Relaxed structures: P63/mmc Al5C3N(0001) on Cmc21 Ge2ON2(100)

6 cells of Al5C3N(0001) on 2 of Ge2ON2(100), with [1-100] along [010]; the film is strained by +2.5% and −0.1% in the plane and −0.4% along its normal. The learned potential PET-MAD placed the film on the substrate, for up to three pairs of terminations. DFT then relaxed up to 6 Å on each side of the interface, with the rest of the substrate held and the rest of the film rigid, and the same atoms of each slab alone.

The interface (60 Al, 36 C, 32 Ge, 44 N and 16 O atoms), relaxed in r2SCAN+rVV10:
188
Lattice="0 5.7468 0 -10.2182 0 0 0 0 53.76" pbc="T T F"
O -9.783 4.367 7.155
O -4.674 4.367 7.155
Ge -10.14 4.793 8.696
Ge -5.031 4.793 8.696
N -9.431 0.758 9.24
N -4.322 0.758 9.24
N -6.83 5.006 9.243
N -1.721 5.006 9.243
Ge -7.682 0.788 9.301
Ge -2.573 0.788 9.301
N -6.834 2.188 9.951
N -1.725 2.188 9.951
N -9.451 3.687 10.086
N -4.342 3.687 10.086
Ge -10.162 2.041 10.328
Ge -5.053 2.041 10.328
Ge -7.664 3.785 10.325
Ge -2.554 3.785 10.325
O -9.814 1.449 11.947
O -4.705 1.449 11.947
O -7.204 4.27 11.951
O -2.095 4.27 11.951
Ge -10.202 1.98 13.577
Ge -5.093 1.98 13.577
Ge -7.648 3.767 13.577
Ge -2.538 3.767 13.577
N -6.886 2.127 13.865
N -1.777 2.127 13.865
N -9.441 3.62 13.865
N -4.332 3.62 13.865
N -9.441 0.747 14.697
N -4.332 0.747 14.697
N -6.886 5 14.697
N -1.777 5 14.697
Ge -7.648 0.894 14.985
Ge -2.538 0.894 14.985
Ge -10.202 4.853 14.985
Ge -5.093 4.853 14.985
O -7.202 1.419 16.607
O -2.093 1.419 16.607
O -9.757 4.328 16.607
O -4.647 4.328 16.607
Ge -7.648 0.894 18.228
Ge -2.538 0.894 18.228
Ge -10.202 4.853 18.228
Ge -5.093 4.853 18.228
N -9.441 0.747 18.516
N -4.332 0.747 18.516
N -6.886 5 18.516
N -1.777 5 18.516
N -6.886 2.127 19.348
N -1.777 2.127 19.348
N -9.441 3.62 19.348
N -4.332 3.62 19.348
Ge -10.202 1.98 19.636
Ge -5.093 1.98 19.636
Ge -7.648 3.767 19.636
Ge -2.538 3.767 19.636
O -9.671 1.461 21.212
O -4.652 1.433 21.255
O -7.256 4.257 21.286
O -2.163 4.323 21.26
Ge -10.2 1.811 22.86
N -1.808 1.948 22.93
Ge -5.121 1.951 22.866
Ge -7.766 3.662 22.878
Ge -2.409 3.666 22.875
N -6.905 2.048 23.101
N -4.252 3.524 23.221
N -9.497 3.447 23.316
N -9.465 0.48 23.847
Ge -5.135 4.912 23.84
N -4.305 0.724 24.005
N -6.893 4.924 23.969
N -1.778 4.846 24.082
Ge -7.745 0.845 24.242
Ge -2.427 0.792 24.233
Ge -10.18 4.658 24.695
O -1.843 1.5 25.672
O -7.503 1.455 25.807
Al -8.149 1.473 27.447
Al -1.514 1.473 27.402
Al -9.961 4.364 27.418
Al -6.564 4.348 27.849
Al -3.136 4.345 27.836
Al -4.859 1.504 27.851
C -9.944 2.377 27.956
C -1.419 5.276 28.043
C -3.148 2.416 28.118
C -8.288 5.268 28.053
C -4.849 5.296 28.051
C -6.538 2.437 28.18
Al -9.952 2.438 29.91
Al -3.101 2.415 30.035
Al -8.316 5.326 29.985
Al -4.847 5.295 30.018
Al -1.382 5.329 29.977
Al -6.586 2.424 30.077
C -4.842 1.435 31.032
C -8.272 1.459 31.017
C -1.424 1.46 31.005
C -9.959 4.335 31.002
C -6.553 4.336 31.024
C -3.141 4.33 31.01
Al -9.957 0.521 31.989
Al -6.555 0.458 31.995
Al -3.14 0.466 31.99
Al -8.286 3.37 31.986
Al -4.837 3.35 31.991
Al -1.415 3.368 31.981
C -9.956 0.495 33.912
C -6.55 0.495 33.912
C -3.144 0.495 33.912
C -8.253 3.369 33.912
C -4.847 3.369 33.912
C -1.441 3.369 33.912
Al -8.253 1.432 34.197
Al -4.847 1.432 34.197
Al -1.441 1.432 34.197
Al -9.957 4.306 34.197
Al -6.55 4.306 34.197
Al -3.144 4.306 34.197
Al -9.956 0.492 36.175
Al -6.55 0.492 36.175
Al -3.144 0.492 36.175
N -8.253 1.43 36.175
N -4.847 1.43 36.175
N -1.441 1.43 36.175
Al -8.253 3.365 36.175
Al -4.847 3.365 36.175
Al -1.441 3.365 36.175
N -9.956 4.304 36.175
N -6.55 4.304 36.175
N -3.144 4.304 36.175
Al -8.253 1.43 38.154
Al -4.847 1.43 38.154
Al -1.441 1.43 38.154
Al -9.956 4.303 38.154
Al -6.55 4.303 38.154
Al -3.144 4.303 38.154
C -9.956 0.493 38.439
C -6.55 0.493 38.439
C -3.143 0.493 38.439
C -8.253 3.367 38.439
C -4.846 3.367 38.439
C -1.44 3.367 38.439
Al -9.956 0.479 40.356
Al -6.55 0.479 40.356
Al -3.144 0.479 40.356
Al -8.253 3.352 40.356
Al -4.847 3.352 40.356
Al -1.441 3.352 40.356
C -8.253 1.449 41.345
C -4.847 1.449 41.345
C -1.441 1.449 41.345
C -9.956 4.322 41.345
C -6.55 4.322 41.345
C -3.144 4.322 41.345
Al -9.956 2.422 42.332
Al -6.55 2.422 42.332
Al -3.143 2.422 42.332
Al -8.253 5.295 42.332
Al -4.846 5.295 42.332
Al -1.44 5.295 42.332
C -9.954 2.41 44.245
C -6.548 2.41 44.245
C -3.142 2.41 44.245
C -8.251 5.283 44.245
C -4.845 5.283 44.245
C -1.439 5.283 44.245
Al -8.252 1.474 44.558
Al -4.845 1.474 44.558
Al -1.439 1.474 44.558
Al -9.955 4.347 44.558
Al -6.548 4.347 44.558
Al -3.142 4.347 44.558
Al -9.956 2.417 46.436
Al -6.55 2.417 46.436
Al -3.143 2.417 46.436
Al -8.252 5.29 46.436
Al -4.846 5.29 46.436
Al -1.44 5.29 46.436
N -8.252 1.474 46.576
N -4.846 1.474 46.576
N -1.44 1.474 46.576
N -9.955 4.348 46.576
N -6.549 4.348 46.576
N -3.143 4.348 46.576

The strained slab of P63/mmc Al5C3N(0001) alone (60 Al, 36 C and 12 N atoms), relaxed in r2SCAN+rVV10:
108
Lattice="0 5.7468 0 -10.2182 0 0 0 0 32" pbc="T T F"
Al -8.258 1.448 6.646
Al -4.852 1.449 6.646
Al -1.446 1.448 6.646
Al -9.961 4.321 6.646
Al -6.555 4.322 6.646
Al -3.149 4.322 6.646
C -9.961 2.387 6.857
C -6.555 2.388 6.858
C -3.149 2.388 6.857
C -8.258 5.261 6.858
C -4.852 5.261 6.858
C -1.446 5.26 6.857
Al -9.961 2.401 8.796
Al -6.555 2.401 8.796
Al -3.149 2.401 8.796
Al -8.258 5.275 8.796
Al -4.852 5.275 8.796
Al -1.446 5.275 8.796
C -8.258 1.428 9.794
C -4.852 1.428 9.794
C -1.446 1.428 9.795
C -9.961 4.302 9.794
C -6.555 4.302 9.795
C -3.149 4.302 9.794
Al -9.96 0.455 10.784
Al -6.554 0.455 10.784
Al -3.148 0.455 10.784
Al -8.258 3.328 10.784
Al -4.851 3.328 10.784
Al -1.445 3.328 10.784
C -9.96 0.466 12.7
C -6.554 0.466 12.7
C -3.148 0.466 12.7
C -8.257 3.34 12.7
C -4.851 3.34 12.7
C -1.445 3.34 12.7
Al -8.257 1.403 12.985
Al -4.851 1.403 12.985
Al -1.445 1.403 12.985
Al -9.96 4.276 12.985
Al -6.554 4.276 12.985
Al -3.148 4.276 12.985
Al -9.96 0.462 14.963
Al -6.554 0.462 14.963
Al -3.148 0.462 14.963
N -8.257 1.401 14.963
N -4.851 1.401 14.963
N -1.445 1.401 14.963
Al -8.257 3.336 14.963
Al -4.851 3.336 14.963
Al -1.445 3.336 14.963
N -9.96 4.274 14.963
N -6.554 4.274 14.963
N -3.148 4.274 14.963
Al -8.257 1.401 16.942
Al -4.851 1.401 16.942
Al -1.444 1.401 16.942
Al -9.96 4.274 16.942
Al -6.554 4.274 16.942
Al -3.147 4.274 16.942
C -9.959 0.464 17.227
C -6.553 0.464 17.227
C -3.147 0.464 17.227
C -8.256 3.337 17.227
C -4.85 3.337 17.227
C -1.444 3.337 17.227
Al -9.959 0.45 19.144
Al -6.553 0.45 19.144
Al -3.147 0.45 19.144
Al -8.256 3.323 19.144
Al -4.85 3.323 19.144
Al -1.444 3.323 19.144
C -8.257 1.419 20.133
C -4.851 1.419 20.133
C -1.445 1.419 20.133
C -9.96 4.293 20.133
C -6.554 4.293 20.133
C -3.148 4.293 20.133
Al -9.959 2.393 21.12
Al -6.553 2.393 21.12
Al -3.147 2.393 21.12
Al -8.256 5.266 21.12
Al -4.85 5.266 21.12
Al -1.444 5.266 21.12
C -9.957 2.381 23.033
C -6.551 2.381 23.033
C -3.145 2.381 23.033
C -8.254 5.254 23.033
C -4.848 5.254 23.033
C -1.442 5.254 23.033
Al -8.255 1.445 23.346
Al -4.849 1.445 23.346
Al -1.443 1.445 23.346
Al -9.958 4.318 23.346
Al -6.552 4.318 23.346
Al -3.146 4.318 23.346
Al -9.959 2.387 25.223
Al -6.553 2.387 25.223
Al -3.147 2.387 25.223
Al -8.256 5.261 25.223
Al -4.85 5.261 25.223
Al -1.444 5.261 25.223
N -8.255 1.445 25.363
N -4.849 1.445 25.363
N -1.443 1.445 25.363
N -9.958 4.318 25.363
N -6.552 4.318 25.363
N -3.146 4.318 25.363

The interface (60 Al, 36 C, 32 Ge, 44 N and 16 O atoms), relaxed in r2SCAN+rVV10:
188
Lattice="0 5.7468 0 -10.2182 0 0 0 0 53.76" pbc="T T F"
O -9.783 4.367 7.1
O -4.674 4.367 7.1
Ge -10.14 4.793 8.64
Ge -5.031 4.793 8.64
N -9.431 0.758 9.184
Ge -7.682 0.788 9.245
N -4.322 0.758 9.184
Ge -2.573 0.788 9.245
N -6.83 5.006 9.187
N -1.721 5.006 9.187
N -6.834 2.188 9.895
N -1.725 2.188 9.895
N -9.451 3.687 10.031
N -4.342 3.687 10.031
Ge -10.162 2.041 10.273
Ge -5.053 2.041 10.273
Ge -7.664 3.785 10.27
Ge -2.554 3.785 10.27
O -9.814 1.449 11.892
O -4.705 1.449 11.892
O -7.204 4.27 11.896
O -2.095 4.27 11.896
Ge -10.202 1.98 13.521
Ge -5.093 1.98 13.521
Ge -7.648 3.767 13.521
Ge -2.538 3.767 13.521
N -6.886 2.127 13.809
N -1.777 2.127 13.809
N -9.441 3.62 13.809
N -4.332 3.62 13.809
N -9.441 0.747 14.642
N -4.332 0.747 14.642
N -6.886 5 14.642
N -1.777 5 14.642
Ge -7.648 0.894 14.93
Ge -2.538 0.894 14.93
Ge -10.202 4.853 14.93
Ge -5.093 4.853 14.93
O -7.202 1.419 16.551
O -2.093 1.419 16.551
O -9.757 4.328 16.551
O -4.647 4.328 16.551
Ge -7.648 0.894 18.172
Ge -2.538 0.894 18.172
Ge -10.202 4.853 18.172
Ge -5.093 4.853 18.172
N -9.441 0.747 18.46
N -4.332 0.747 18.46
N -6.886 5 18.46
N -1.777 5 18.46
N -6.886 2.127 19.293
N -1.777 2.127 19.293
N -9.441 3.62 19.293
N -4.332 3.62 19.293
Ge -10.202 1.98 19.58
Ge -5.093 1.98 19.58
Ge -7.648 3.767 19.58
Ge -2.538 3.767 19.58
O -4.644 1.432 21.198
O -9.665 1.462 21.152
O -7.256 4.256 21.231
O -2.16 4.319 21.205
Ge -10.196 1.8 22.801
Ge -5.11 1.944 22.811
Ge -7.756 3.656 22.825
Ge -2.403 3.658 22.818
N -1.803 1.939 22.87
N -6.893 2.042 23.04
N -4.245 3.519 23.168
N -9.485 3.429 23.268
N -9.455 0.454 23.76
Ge -5.127 4.905 23.792
N -4.292 0.716 23.948
N -6.884 4.922 23.913
N -1.767 4.839 24.021
Ge -7.743 0.839 24.172
Ge -2.416 0.784 24.176
Ge -10.172 4.65 24.624
O -1.792 1.493 25.601
O -7.566 1.494 25.724
Al -1.48 1.467 27.321
Al -9.933 4.338 27.333
Al -8.143 1.474 27.368
N -9.926 2.407 27.689
N -8.245 5.279 27.803
N -1.408 5.283 27.797
N -3.131 2.437 27.898
N -6.497 2.459 27.947
N -4.821 5.32 27.88
Al -4.824 1.52 28.018
Al -6.531 4.364 28
Al -3.114 4.357 27.991
Al -9.931 2.407 29.634
Al -8.328 5.324 29.745
Al -1.319 5.325 29.737
Al -3.032 2.39 29.84
Al -6.594 2.403 29.865
Al -4.817 5.308 29.896
C -4.812 1.522 30.244
C -6.567 4.407 30.219
C -3.073 4.389 30.206
C -8.281 1.492 30.31
C -1.354 1.487 30.311
C -9.933 4.32 30.3
Al -8.261 1.471 32.21
Al -4.813 1.489 32.176
Al -1.373 1.47 32.211
Al -9.928 4.329 32.202
Al -6.557 4.364 32.161
Al -3.077 4.356 32.152
C -9.926 2.452 33.19
C -6.52 2.452 33.19
C -3.114 2.452 33.19
C -8.223 5.326 33.19
C -4.817 5.326 33.19
C -1.411 5.326 33.19
Al -9.926 0.549 34.179
Al -6.52 0.549 34.179
Al -3.114 0.549 34.179
Al -8.223 3.422 34.179
Al -4.817 3.422 34.179
Al -1.411 3.422 34.179
C -9.926 0.535 36.096
C -6.52 0.535 36.096
C -3.114 0.535 36.096
C -8.223 3.409 36.096
C -4.817 3.409 36.096
C -1.411 3.409 36.096
Al -9.926 2.472 36.381
Al -6.52 2.472 36.381
Al -3.114 2.472 36.381
Al -8.223 5.345 36.381
Al -4.817 5.345 36.381
Al -1.411 5.345 36.381
Al -9.926 0.539 38.36
Al -6.52 0.539 38.36
Al -3.114 0.539 38.36
N -9.926 2.474 38.36
N -6.52 2.474 38.36
N -3.114 2.474 38.36
Al -8.223 3.413 38.36
Al -4.817 3.413 38.36
Al -1.411 3.413 38.36
N -8.223 5.347 38.36
N -4.817 5.347 38.36
N -1.411 5.347 38.36
Al -9.927 2.474 40.339
Al -6.521 2.474 40.339
Al -3.114 2.474 40.339
Al -8.223 5.348 40.339
Al -4.817 5.348 40.339
Al -1.411 5.348 40.339
C -9.927 0.538 40.623
C -6.52 0.538 40.623
C -3.114 0.538 40.623
C -8.223 3.411 40.623
C -4.817 3.411 40.623
C -1.411 3.411 40.623
Al -9.927 0.544 42.538
Al -6.521 0.544 42.538
Al -3.115 0.544 42.538
Al -8.224 3.418 42.538
Al -4.818 3.418 42.538
Al -1.412 3.418 42.538
C -9.927 2.445 43.519
C -6.521 2.445 43.519
C -3.115 2.445 43.519
C -8.224 5.318 43.519
C -4.818 5.318 43.519
C -1.411 5.318 43.519
Al -8.22 1.472 44.52
Al -4.814 1.472 44.52
Al -1.408 1.472 44.52
Al -9.923 4.345 44.52
Al -6.517 4.345 44.52
Al -3.111 4.345 44.52
C -8.224 1.484 46.463
C -4.818 1.484 46.463
C -1.411 1.484 46.463
C -9.927 4.357 46.463
C -6.521 4.357 46.463
C -3.115 4.357 46.463
Al -9.927 2.422 46.689
Al -6.521 2.422 46.689
Al -3.115 2.422 46.689
Al -8.224 5.295 46.689
Al -4.818 5.295 46.689
Al -1.412 5.295 46.689

The strained slab of P63/mmc Al5C3N(0001) alone (60 Al, 36 C and 12 N atoms), relaxed in r2SCAN+rVV10:
108
Lattice="0 5.7468 0 -10.2182 0 0 0 0 32" pbc="T T F"
N -9.926 2.401 6.644
N -6.52 2.402 6.644
N -3.114 2.402 6.644
N -8.223 5.275 6.644
N -4.817 5.275 6.644
N -1.411 5.276 6.644
Al -8.223 1.46 6.781
Al -4.817 1.46 6.781
Al -1.411 1.461 6.781
Al -9.926 4.333 6.781
Al -6.52 4.334 6.781
Al -3.114 4.334 6.781
Al -9.926 2.403 8.654
Al -6.52 2.403 8.654
Al -3.114 2.403 8.654
Al -8.223 5.277 8.654
Al -4.817 5.277 8.654
Al -1.411 5.277 8.654
C -8.223 1.467 8.96
C -4.817 1.467 8.96
C -1.411 1.467 8.96
C -9.926 4.341 8.96
C -6.52 4.34 8.96
C -3.114 4.341 8.96
Al -8.223 1.457 10.873
Al -4.817 1.457 10.873
Al -1.411 1.457 10.873
Al -9.926 4.33 10.873
Al -6.52 4.33 10.873
Al -3.114 4.33 10.873
C -9.927 2.432 11.865
C -6.521 2.432 11.865
C -3.115 2.432 11.865
C -8.224 5.305 11.865
C -4.818 5.305 11.865
C -1.412 5.305 11.865
Al -9.927 0.528 12.854
Al -6.521 0.528 12.854
Al -3.115 0.528 12.854
Al -8.223 3.402 12.854
Al -4.817 3.402 12.854
Al -1.411 3.402 12.854
C -9.926 0.515 14.771
C -6.52 0.515 14.771
C -3.114 0.515 14.771
C -8.223 3.388 14.771
C -4.817 3.388 14.771
C -1.411 3.388 14.771
Al -9.926 2.451 15.057
Al -6.52 2.451 15.057
Al -3.114 2.451 15.057
Al -8.223 5.325 15.057
Al -4.817 5.325 15.057
Al -1.411 5.325 15.057
Al -9.927 0.519 17.035
Al -6.521 0.519 17.035
Al -3.115 0.519 17.035
N -9.927 2.454 17.035
N -6.521 2.454 17.035
N -3.115 2.454 17.035
Al -8.224 3.392 17.035
Al -4.817 3.392 17.035
Al -1.411 3.392 17.035
N -8.224 5.327 17.035
N -4.817 5.327 17.035
N -1.411 5.327 17.035
Al -9.927 2.454 19.014
Al -6.521 2.454 19.014
Al -3.115 2.454 19.014
Al -8.224 5.327 19.014
Al -4.818 5.327 19.014
Al -1.412 5.327 19.014
C -9.927 0.518 19.299
C -6.521 0.518 19.299
C -3.115 0.518 19.299
C -8.224 3.391 19.299
C -4.818 3.391 19.299
C -1.412 3.391 19.299
Al -9.927 0.524 21.213
Al -6.521 0.524 21.213
Al -3.115 0.524 21.213
Al -8.224 3.398 21.213
Al -4.818 3.398 21.213
Al -1.412 3.398 21.213
C -9.927 2.425 22.195
C -6.521 2.425 22.195
C -3.115 2.425 22.195
C -8.224 5.298 22.195
C -4.818 5.298 22.195
C -1.412 5.298 22.195
Al -8.22 1.452 23.196
Al -4.814 1.452 23.196
Al -1.408 1.452 23.196
Al -9.924 4.325 23.196
Al -6.517 4.325 23.196
Al -3.111 4.325 23.196
C -8.224 1.463 25.139
C -4.818 1.463 25.139
C -1.412 1.463 25.139
C -9.927 4.337 25.139
C -6.521 4.337 25.139
C -3.115 4.337 25.139
Al -9.928 2.401 25.364
Al -6.521 2.401 25.364
Al -3.115 2.401 25.364
Al -8.225 5.275 25.364
Al -4.818 5.275 25.364
Al -1.412 5.275 25.364
